Relaxed point defects in BaSrZrO4 (P-421m)

Each is one defect in a periodic cell, named by the atoms that it adds and removes. Nearby atoms may have rearranged, and its site needn't be the most stable one. Unless it was free, the lattice is the bulk crystal's, which may come from another functional.

La in place of one Sr atom (Ba16LaO64Sr15Zr16, charge +1), loosely relaxed in r2SCAN:
112
Lattice="11.8186 0 0 0 11.8186 0 0 0 12.9979" pbc="T T T"
O 10.607 1.74 1.044
O 1.242 4.2 0.964
O 7.119 4.174 1.045
O 4.693 7.647 1.046
O 1.22 10.073 1.045
O 4.712 1.74 1.053
O 10.603 7.662 1.051
O 7.127 10.079 1.058
Sr 1.374 1.574 1.295
Sr 7.282 1.584 1.286
Sr 4.539 4.317 1.292
Sr 10.435 4.323 1.297
Sr 1.362 7.496 1.295
Sr 7.278 7.498 1.289
Sr 4.546 10.233 1.291
Sr 10.449 10.232 1.287
O 2.952 0.002 2.837
O 8.865 0 2.844
O 2.954 5.908 2.82
O 8.867 5.907 2.839
O 0.004 0.003 3.075
O 5.909 0.001 3.09
Zr 4.427 1.467 3.093
Zr 10.33 1.465 3.083
O 2.953 2.962 3.053
O 8.866 2.957 3.08
Zr 1.494 4.448 3.113
Zr 7.395 4.441 3.093
O 0.007 5.906 3.05
O 5.907 5.905 3.086
Zr 4.425 7.379 3.095
Zr 10.333 7.381 3.093
O 2.953 8.861 3.088
O 8.864 8.862 3.092
Zr 1.486 10.349 3.093
Zr 7.394 10.349 3.104
O 0.012 2.965 3.281
O 5.907 2.96 3.335
O 0.005 8.861 3.336
O 5.908 8.861 3.339
Ba 1.477 1.467 5.111
Ba 7.393 1.464 5.114
Ba 4.439 4.446 5.122
Ba 10.337 4.436 5.111
Ba 1.484 7.388 5.122
Ba 7.394 7.372 5.119
Ba 4.424 10.356 5.117
Ba 10.335 10.352 5.111
O 4.28 1.357 5.22
O 10.223 1.36 5.211
O 1.621 4.57 5.19
O 7.53 4.563 5.223
O 4.288 7.246 5.224
O 10.216 7.238 5.221
O 1.613 10.482 5.222
O 7.526 10.476 5.232
O 1.339 1.626 7.769
O 7.243 1.633 7.774
O 4.573 4.285 7.786
O 10.489 4.286 7.767
Ba 1.462 4.423 7.837
O 1.337 7.533 7.786
O 7.236 7.499 7.787
O 4.542 10.185 7.786
O 10.493 10.194 7.773
Ba 4.453 1.47 7.858
Ba 10.348 1.481 7.857
Ba 7.387 4.43 7.868
Ba 4.451 7.396 7.872
Ba 10.339 7.397 7.863
Ba 1.47 10.348 7.864
Ba 7.367 10.326 7.878
O 8.86 11.815 9.647
O 2.956 0.01 9.662
O 2.943 5.898 9.656
O 8.874 5.907 9.662
O 5.908 -0.001 9.91
O 11.811 0.016 9.911
Zr 1.469 1.483 9.881
Zr 7.379 1.484 9.896
O 8.88 2.948 9.912
O 2.922 2.994 9.919
Zr 4.457 4.421 9.866
Zr 10.347 4.424 9.877
O 0.04 5.876 9.92
Zr 1.465 7.41 9.864
Zr 7.382 7.395 9.914
O 8.863 8.863 9.908
Zr 4.443 10.333 9.912
Zr 10.347 10.333 9.897
O 5.897 5.907 9.979
O 2.952 8.851 9.977
O 0.043 2.998 10.196
O 5.902 2.958 10.192
O 0.007 8.859 10.19
O 5.908 8.861 10.169
Sr 4.32 1.377 11.719
Sr 10.233 1.368 11.709
Sr 7.543 4.539 11.71
La 1.604 4.559 11.722
Sr 4.32 7.275 11.703
Sr 10.24 7.275 11.712
Sr 1.583 10.498 11.711
Sr 7.502 10.456 11.716
O 7.657 1.214 11.936
O 1.74 1.258 11.94
O 4.006 4.664 11.946
O 10.128 4.695 11.939
O 1.705 6.963 11.948
O 7.674 7.117 11.95
O 4.164 10.626 11.948
O 10.078 10.611 11.937
